Relaxed structures from a DFT study of the aqueous equilibrium [Co(H2O)6]²⁺ + C5H8NO2⁻ ⇌ [Co(C5H8NO2)(H2O)4]⁺ + 2 H2O; ligand, in any protonation state: L-prolinate

They can include metastable forms and fragments. Learned potentials proposed many of the starting structures.

A dissolved species (5 C, 1 Co, 16 H, 1 N and 6 O atoms, charge +1, quartet), relaxed in B3LYP-D4 in a continuum of water:
29
pbc="F F F"
Co -0.089 -1.342 0.081
O -0.858 -0.477 1.767
C -0.432 0.686 2.087
O -0.769 1.289 3.123
C 0.583 1.365 1.148
C 0.119 2.753 0.662
C -0.546 2.442 -0.682
C 0.382 1.384 -1.272
N 0.823 0.569 -0.095
H 1.517 1.435 1.725
H -0.545 3.245 1.385
H 0.997 3.4 0.509
H -0.64 3.322 -1.334
H -1.555 2.027 -0.524
H -0.102 0.747 -2.025
H 1.261 1.858 -1.738
H 1.821 0.377 -0.179
O 1.775 -2.004 0.982
O 0.638 -2.145 -1.758
O -1.985 -0.922 -0.889
O -0.914 -3.265 0.571
H 1.989 -1.553 1.815
H -1.93 -0.836 -1.855
H -1.862 -3.35 0.381
H -0.012 -2.256 -2.471
H -0.496 -4.028 0.14
H -2.375 -0.087 -0.584
H 1.389 -1.681 -2.161
H 1.815 -2.951 1.189

A dissolved species (5 C, 1 Co, 14 H, 1 N and 5 O atoms, charge +1, quartet), relaxed in B3LYP-D4 in a continuum of water:
26
pbc="F F F"
Co -0.806 -0.266 -1.308
O -1.84 1.031 -0.207
C -1.585 1.115 1.053
O -2.248 1.801 1.844
C -0.406 0.294 1.582
C 0.596 1.136 2.421
C 1.975 0.695 1.909
C 1.693 0.368 0.444
N 0.376 -0.323 0.47
H -0.847 -0.513 2.188
H 0.443 2.207 2.222
H 0.462 0.972 3.498
H 2.744 1.472 2.031
H 2.317 -0.212 2.435
H 1.597 1.29 -0.149
H 2.442 -0.277 -0.035
H 0.546 -1.301 0.713
O -1.979 0.106 -3.007
O 0.892 -0.285 -2.505
O -1.404 -2.238 -0.986
H -1.9 -0.503 -3.759
H -2.933 0.202 -2.847
H 0.781 -0.336 -3.469
H 1.648 -0.852 -2.283
H -0.827 -2.852 -0.503
H -1.74 -2.732 -1.752

A dissolved species (5 C, 1 Co, 18 H, 1 N and 7 O atoms, charge +1, quartet), relaxed in B3LYP-D4 in a continuum of water:
32
pbc="F F F"
Co -1.327 0.028 -0.563
O 0.868 -2.569 -0.872
C 1.714 -2.046 -0.066
O 2.464 -2.701 0.682
C 1.747 -0.5 -0.035
C 2.917 0.158 0.737
C 2.252 1.066 1.789
C 0.866 1.321 1.2
N 0.479 0.021 0.592
H 1.751 -0.156 -1.079
H 3.527 0.749 0.038
H 3.568 -0.597 1.195
H 2.81 1.996 1.971
H 2.15 0.538 2.751
H 0.107 1.631 1.93
H 0.915 2.077 0.401
H 0.249 -0.6 1.374
O -2.449 0.778 1.092
O -1.648 -1.995 0.2
O -1.058 1.964 -1.401
O -3.23 0.017 -1.603
O -0.554 -0.908 -2.29
H -3.383 -0.767 -2.155
H 0.093 -1.576 -1.902
H -1.006 2.714 -0.788
H -0.865 -2.509 -0.099
H -2.085 0.627 1.98
H -2.415 -2.434 -0.199
H -1.741 2.203 -2.048
H -4.004 0.072 -1.018
H -0.043 -0.327 -2.874
H -2.67 1.723 1.06

A dissolved species (5 C, 1 Co, 16 H, 1 N and 6 O atoms, charge +1, quartet), relaxed in B3LYP-D4 in a continuum of water:
29
pbc="F F F"
Co -0.434 1.104 -0.635
O 1.557 0.973 -1.122
C 2.266 0.142 -0.455
O 3.466 -0.098 -0.689
C 1.596 -0.604 0.702
C 1.506 -2.126 0.483
C 0.364 -2.527 1.42
C -0.639 -1.385 1.237
N 0.188 -0.169 0.949
H 2.203 -0.405 1.6
H 1.241 -2.344 -0.565
H 2.458 -2.626 0.705
H -0.07 -3.508 1.178
H 0.726 -2.558 2.461
H -1.268 -1.203 2.119
H -1.301 -1.584 0.383
H 0.18 0.435 1.772
O 0.017 2.943 0.428
O -2.44 1.271 0.069
O -0.916 2.342 -2.327
O -0.988 -0.573 -1.89
H -0.67 3.229 1.052
H 0.837 2.911 0.948
H -3.01 1.901 -0.401
H -2.941 0.44 0.099
H -0.628 3.265 -2.242
H -1.856 2.388 -2.567
H -1.098 -0.332 -2.824
H -0.345 -1.301 -1.888

A dissolved species with 12 outer waters (5 C, 1 Co, 40 H, 1 N and 18 O atoms, charge +1, quartet), relaxed in B3LYP-D4 in a continuum of water:
65
pbc="F F F"
Co -0.196 0.313 0.121
O 1.867 0.166 -0.063
C 2.478 -0.686 0.657
O 3.717 -0.881 0.602
C 1.659 -1.484 1.664
C 1.918 -3.01 1.605
C 0.545 -3.617 1.913
C -0.394 -2.639 1.208
N 0.189 -1.297 1.475
H 1.94 -1.087 2.652
H 2.237 -3.296 0.591
H 2.704 -3.318 2.308
H 0.44 -4.648 1.544
H 0.352 -3.616 2.998
H -1.436 -2.666 1.555
H -0.385 -2.822 0.126
H -0.195 -0.964 2.361
O 0.131 1.847 1.669
O -2.242 0.418 0.659
O -0.256 1.915 -1.305
O -0.533 -0.995 -1.579
H -0.394 1.571 2.456
H 1.074 1.951 1.965
H -2.69 1.279 0.46
H -2.857 -0.278 0.312
H -0.538 2.771 -0.918
H -0.855 1.716 -2.061
H -0.929 -0.463 -2.308
H 0.318 -1.378 -1.925
O -1.842 0.783 -3.202
H -2.778 0.868 -2.869
H -1.868 0.919 -4.16
O -4.255 1.025 -2.028
H -4.031 1.717 -1.37
H -4.29 0.197 -1.5
O -1.7 0.7 3.38
H -2.112 0.517 2.507
H -2.337 1.254 3.855
O 4.687 1.754 0.638
H 4.519 0.786 0.612
H 4.308 2.057 -0.211
O 3.172 1.801 -1.781
H 2.615 1.246 -1.178
H 2.556 2.401 -2.227
O -3.441 2.791 0.039
H -4.101 3.103 0.677
H -2.649 3.368 0.163
O -1.009 3.949 0.384
H -0.674 4.842 0.552
H -0.546 3.339 1.01
O 4.142 -0.851 -2.183
H 3.911 0.084 -2.353
H 4.155 -0.892 -1.201
O 2.678 2.187 2.492
H 3.405 2.094 1.826
H 2.82 3.05 2.908
O -2.412 -3.026 -1.722
H -2.624 -3.126 -2.662
H -1.679 -2.366 -1.692
O 1.724 -2.168 -2.435
H 2.59 -1.687 -2.391
H 1.671 -2.515 -3.338
O -4.026 -1.281 -0.451
H -3.54 -2.011 -0.918
H -4.711 -1.705 0.088
